Relaxed structures: Pnma Pt2Ge3(100) on P63/mmc Mg(10-10)

3 cells of Pt2Ge3(100) on 4 of Mg(10-10), with [001] along [1-210]; the film is strained by +1.7% and +1.3% in the plane and −1.2% along its normal. The learned potential PET-MAD placed the film on the substrate, for up to three pairs of terminations. DFT then relaxed up to 6 Å on each side of the interface, with the rest of the substrate held and the rest of the film rigid, and the same atoms of each slab alone.

The interface (36 Ge, 40 Mg and 24 Pt atoms), relaxed in r2SCAN+rVV10:
100
Lattice="6.2835 0 0 0 10.473 0 0 0 43.2" pbc="T T F"
Mg 3.138 3.925 7.615
Mg 6.28 3.925 7.615
Mg 3.138 9.161 7.615
Mg 6.28 9.161 7.615
Mg 1.567 1.307 8.379
Mg 4.709 1.307 8.379
Mg 1.567 6.543 8.379
Mg 4.709 6.543 8.379
Mg 1.568 3.926 10.305
Mg 4.71 3.926 10.305
Mg 1.568 9.163 10.305
Mg 4.71 9.163 10.305
Mg 3.14 1.31 11.157
Mg 6.282 1.31 11.157
Mg 3.14 6.546 11.157
Mg 6.282 6.546 11.157
Mg 0 3.927 13.011
Mg 3.142 3.927 13.011
Mg 0 9.164 13.011
Mg 3.142 9.164 13.011
Mg 1.571 1.309 13.918
Mg 4.713 1.309 13.918
Mg 1.571 6.546 13.918
Mg 4.713 6.546 13.918
Mg 4.739 3.928 15.579
Mg 1.593 3.928 15.665
Mg 1.584 9.166 15.661
Mg 4.734 9.166 15.761
Mg 6.267 1.206 16.838
Mg 6.267 6.655 16.838
Mg 3.163 1.024 16.988
Mg 3.163 6.84 16.991
Mg 3.283 3.933 18.045
Mg 6.242 3.932 18.193
Mg 1.538 9.169 18.717
Mg 4.764 9.169 19.105
Mg 1.544 1.956 19.435
Mg 1.543 5.909 19.438
Mg 4.861 1.901 19.852
Mg 4.862 5.964 19.853
Pt 2.964 0.153 20.499
Pt 2.965 7.712 20.499
Pt 2.938 3.932 20.596
Ge 0.516 0.232 21.325
Ge 0.518 7.634 21.328
Ge 0.527 3.932 21.405
Ge 3.45 2.029 22.113
Ge 3.449 5.836 22.113
Ge 3.689 9.17 22.29
Pt 5.835 2.114 22.888
Pt 5.834 5.751 22.888
Pt 5.982 9.171 23.089
Ge 1.884 2.16 23.974
Ge 1.883 5.705 23.974
Ge 2.009 9.17 24.056
Ge 4.974 3.934 24.492
Ge 4.985 0.477 24.63
Ge 4.986 7.392 24.629
Pt 2.68 3.933 25.605
Pt 2.689 0.475 25.68
Pt 2.689 7.39 25.68
Pt 0.19 2.19 25.887
Pt 0.19 5.681 25.887
Pt 0.19 9.172 25.887
Ge 4.174 2.186 26.914
Ge 4.174 5.677 26.914
Ge 4.174 9.168 26.914
Ge 0.885 0.454 27.578
Ge 0.885 3.945 27.578
Ge 0.885 7.436 27.578
Pt 3.27 0.433 28.535
Pt 3.27 3.924 28.535
Pt 3.27 7.415 28.535
Ge 5.582 0.416 29.518
Ge 5.582 3.907 29.518
Ge 5.582 7.398 29.518
Ge 2.438 2.167 30.112
Ge 2.438 5.658 30.112
Ge 2.438 9.149 30.112
Pt 0.129 2.168 31.08
Pt 0.129 5.659 31.08
Pt 0.129 9.15 31.08
Ge 4.028 2.171 32.062
Ge 4.028 5.662 32.062
Ge 4.028 9.153 32.062
Ge 1.025 0.423 32.731
Ge 1.025 3.914 32.731
Ge 1.025 7.405 32.731
Pt 3.304 0.425 33.791
Pt 3.304 3.916 33.791
Pt 3.304 7.407 33.791
Pt 5.78 2.172 33.937
Pt 5.78 5.663 33.937
Pt 5.78 9.154 33.937
Ge 1.868 2.166 34.952
Ge 1.868 5.657 34.952
Ge 1.868 9.148 34.952
Ge 5.081 0.422 35.63
Ge 5.081 3.913 35.63
Ge 5.081 7.404 35.63

The strained slab of Pnma Pt2Ge3(100) alone (36 Ge and 24 Pt atoms), relaxed in r2SCAN+rVV10:
60
Lattice="6.2835 0 0 0 10.473 0 0 0 28" pbc="T T F"
Pt 2.691 3.937 6.541
Pt 2.687 0.451 6.555
Pt 2.687 7.42 6.555
Ge 0.412 0.453 7.238
Ge 0.413 3.937 7.202
Ge 0.412 7.42 7.236
Ge 3.642 2.198 7.872
Ge 3.643 5.675 7.873
Ge 3.634 9.172 7.875
Pt 5.92 9.172 8.85
Pt 5.925 2.209 8.851
Pt 5.926 5.665 8.852
Ge 2.017 2.193 9.806
Ge 2.017 5.679 9.806
Ge 2.011 9.172 9.805
Ge 4.989 0.45 10.478
Ge 4.983 3.938 10.491
Ge 4.989 7.424 10.479
Pt 2.684 0.444 11.518
Pt 2.681 3.935 11.522
Pt 2.684 7.427 11.518
Pt 0.204 2.193 11.735
Pt 0.204 5.684 11.735
Pt 0.204 9.175 11.735
Ge 4.188 2.189 12.762
Ge 4.188 5.68 12.762
Ge 4.188 9.171 12.762
Ge 0.898 0.457 13.426
Ge 0.898 3.948 13.426
Ge 0.898 7.439 13.426
Pt 3.283 0.436 14.382
Pt 3.283 3.927 14.382
Pt 3.283 7.418 14.382
Ge 5.596 0.419 15.366
Ge 5.596 3.91 15.366
Ge 5.596 7.401 15.366
Ge 2.451 2.169 15.96
Ge 2.451 5.66 15.96
Ge 2.451 9.151 15.96
Pt 0.142 2.171 16.928
Pt 0.142 5.662 16.928
Pt 0.142 9.153 16.928
Ge 4.041 2.174 17.91
Ge 4.041 5.665 17.91
Ge 4.041 9.156 17.91
Ge 1.039 0.426 18.579
Ge 1.039 3.917 18.579
Ge 1.039 7.407 18.579
Pt 3.318 0.427 19.638
Pt 3.318 3.918 19.638
Pt 3.318 7.409 19.638
Pt 5.793 2.174 19.784
Pt 5.793 5.665 19.784
Pt 5.793 9.156 19.784
Ge 1.881 2.169 20.799
Ge 1.881 5.66 20.799
Ge 1.881 9.151 20.799
Ge 5.094 0.425 21.478
Ge 5.094 3.916 21.478
Ge 5.094 7.407 21.478

The interface (36 Ge, 40 Mg and 24 Pt atoms), relaxed in r2SCAN+rVV10:
100
Lattice="6.2835 0 0 0 10.473 0 0 0 43.2" pbc="T T F"
Mg 3.138 3.925 7.538
Mg 6.28 3.925 7.538
Mg 3.138 9.161 7.538
Mg 6.28 9.161 7.538
Mg 1.567 1.307 8.302
Mg 4.709 1.307 8.302
Mg 1.567 6.543 8.302
Mg 4.709 6.543 8.302
Mg 1.568 3.926 10.229
Mg 4.71 3.926 10.229
Mg 1.568 9.163 10.229
Mg 4.71 9.163 10.229
Mg 3.14 1.31 11.081
Mg 6.282 1.31 11.081
Mg 3.14 6.546 11.081
Mg 6.282 6.546 11.081
Mg 0 3.927 12.935
Mg 3.142 3.927 12.935
Mg 0 9.164 12.935
Mg 3.142 9.164 12.935
Mg 1.571 1.309 13.842
Mg 4.713 1.309 13.842
Mg 1.571 6.546 13.842
Mg 4.713 6.546 13.842
Mg 1.544 3.931 15.66
Mg 4.727 3.916 15.65
Mg 1.584 9.148 15.718
Mg 4.743 9.169 15.712
Mg 0.015 1.299 16.625
Mg 3.133 1.292 16.566
Mg 3.172 6.522 16.575
Mg 6.272 6.567 16.613
Mg 3.134 3.892 18.219
Mg 3.179 9.098 18.451
Mg 0.087 9.17 18.54
Mg 6.153 3.946 18.574
Mg 1.549 6.266 19.219
Mg 4.729 1.293 19.259
Mg 1.506 1.568 19.395
Mg 4.799 6.635 19.452
Ge 2.991 10.423 20.84
Ge 2.959 3.699 20.866
Ge 2.824 7.549 21.027
Ge 6.213 5.355 21.381
Ge 6.021 9.004 21.366
Ge 6.058 2.052 21.499
Pt 2.122 1.857 22.403
Pt 2.212 5.469 22.454
Pt 4.749 7.123 22.577
Pt 4.637 0.292 22.688
Pt 4.715 3.792 22.687
Pt 2.019 9.164 22.662
Ge 0.742 3.73 23.694
Ge 0.684 7.22 23.697
Ge 0.505 0.296 23.879
Ge 3.941 2.061 24.395
Ge 3.967 5.5 24.412
Ge 3.974 8.897 24.366
Pt 1.589 2.009 25.336
Pt 1.603 5.505 25.335
Pt 1.588 8.972 25.378
Ge 5.574 2.01 26.321
Ge 5.574 5.501 26.321
Ge 5.574 8.992 26.321
Ge 2.439 0.262 26.909
Ge 2.439 3.753 26.909
Ge 2.439 7.244 26.909
Pt 4.748 0.249 27.898
Pt 4.748 3.74 27.898
Pt 4.748 7.231 27.898
Ge 0.853 0.226 28.851
Ge 0.853 3.717 28.851
Ge 0.853 7.208 28.851
Ge 3.843 1.984 29.518
Ge 3.843 5.476 29.518
Ge 3.843 8.966 29.518
Pt 1.544 1.98 30.544
Pt 1.544 5.471 30.544
Pt 1.544 8.962 30.544
Pt 5.343 0.247 30.774
Pt 5.343 3.738 30.774
Pt 5.343 7.229 30.774
Ge 3.031 0.238 31.775
Ge 3.031 3.729 31.775
Ge 3.031 7.22 31.775
Ge 6.032 1.993 32.453
Ge 6.032 5.484 32.453
Ge 6.032 8.975 32.453
Pt 2.132 1.989 33.435
Pt 2.132 5.48 33.435
Pt 2.132 8.971 33.435
Ge 4.433 1.984 34.384
Ge 4.433 5.474 34.384
Ge 4.433 8.966 34.384
Ge 1.369 0.243 35.035
Ge 1.369 3.734 35.035
Ge 1.369 7.225 35.035
Pt 5.369 0.238 35.697
Pt 5.369 3.729 35.697
Pt 5.369 7.22 35.697

The strained slab of Pnma Pt2Ge3(100) alone (36 Ge and 24 Pt atoms), relaxed in r2SCAN+rVV10:
60
Lattice="6.2835 0 0 0 10.473 0 0 0 28" pbc="T T F"
Ge 2.896 0.256 6.493
Ge 2.895 3.747 6.493
Ge 2.896 7.238 6.493
Ge 6.109 2.001 7.313
Ge 6.109 5.493 7.313
Ge 6.109 8.984 7.314
Pt 2.239 2.001 8.213
Pt 2.239 5.492 8.213
Pt 2.239 8.984 8.212
Pt 4.656 0.256 8.385
Pt 4.656 3.747 8.384
Pt 4.656 7.238 8.384
Ge 0.696 0.257 9.48
Ge 0.696 3.747 9.479
Ge 0.696 7.238 9.479
Ge 3.929 2.002 10.143
Ge 3.929 5.492 10.143
Ge 3.929 8.983 10.143
Pt 1.58 2.003 11.114
Pt 1.58 5.494 11.114
Pt 1.58 8.985 11.114
Ge 5.572 2.009 12.073
Ge 5.572 5.5 12.073
Ge 5.572 8.991 12.073
Ge 2.437 0.261 12.661
Ge 2.437 3.752 12.661
Ge 2.437 7.243 12.661
Pt 4.746 0.248 13.65
Pt 4.746 3.739 13.65
Pt 4.746 7.23 13.65
Ge 0.85 0.225 14.602
Ge 0.85 3.716 14.602
Ge 0.85 7.207 14.602
Ge 3.841 1.983 15.269
Ge 3.841 5.474 15.269
Ge 3.841 8.965 15.269
Pt 1.542 1.979 16.295
Pt 1.542 5.47 16.295
Pt 1.542 8.961 16.295
Pt 5.341 0.246 16.526
Pt 5.341 3.737 16.526
Pt 5.341 7.228 16.526
Ge 3.029 0.237 17.526
Ge 3.029 3.728 17.526
Ge 3.029 7.219 17.526
Ge 6.03 1.992 18.205
Ge 6.03 5.483 18.205
Ge 6.03 8.974 18.205
Pt 2.13 1.988 19.187
Pt 2.13 5.479 19.187
Pt 2.13 8.97 19.187
Ge 4.431 1.982 20.135
Ge 4.431 5.473 20.135
Ge 4.431 8.964 20.135
Ge 1.367 0.241 20.787
Ge 1.367 3.733 20.787
Ge 1.367 7.223 20.787
Pt 5.367 0.237 21.448
Pt 5.367 3.728 21.448
Pt 5.367 7.219 21.448
